Relaxed crystal structures

Ca3AlN3 (Pnma), relaxed in r2SCAN:
{"group": "Pnma", "cell": {"a": 10.422, "b": 3.395, "c": 11.229}, "sites": [["Ca", "4c", 0.2752, 0.25, 0.3017], ["Ca", "4c", 0.585, 0.25, 0.408], ["Ca", "4c", 0.3651, 0.25, 1.0125], ["Al", "4c", 0.5381, 0.25, 0.7925], ["N", "4c", 0.5743, 0.25, 0.6267], ["N", "4c", 0.7107, 0.25, 0.8635], ["N", "4c", 0.0426, 0.25, 0.3469]]}
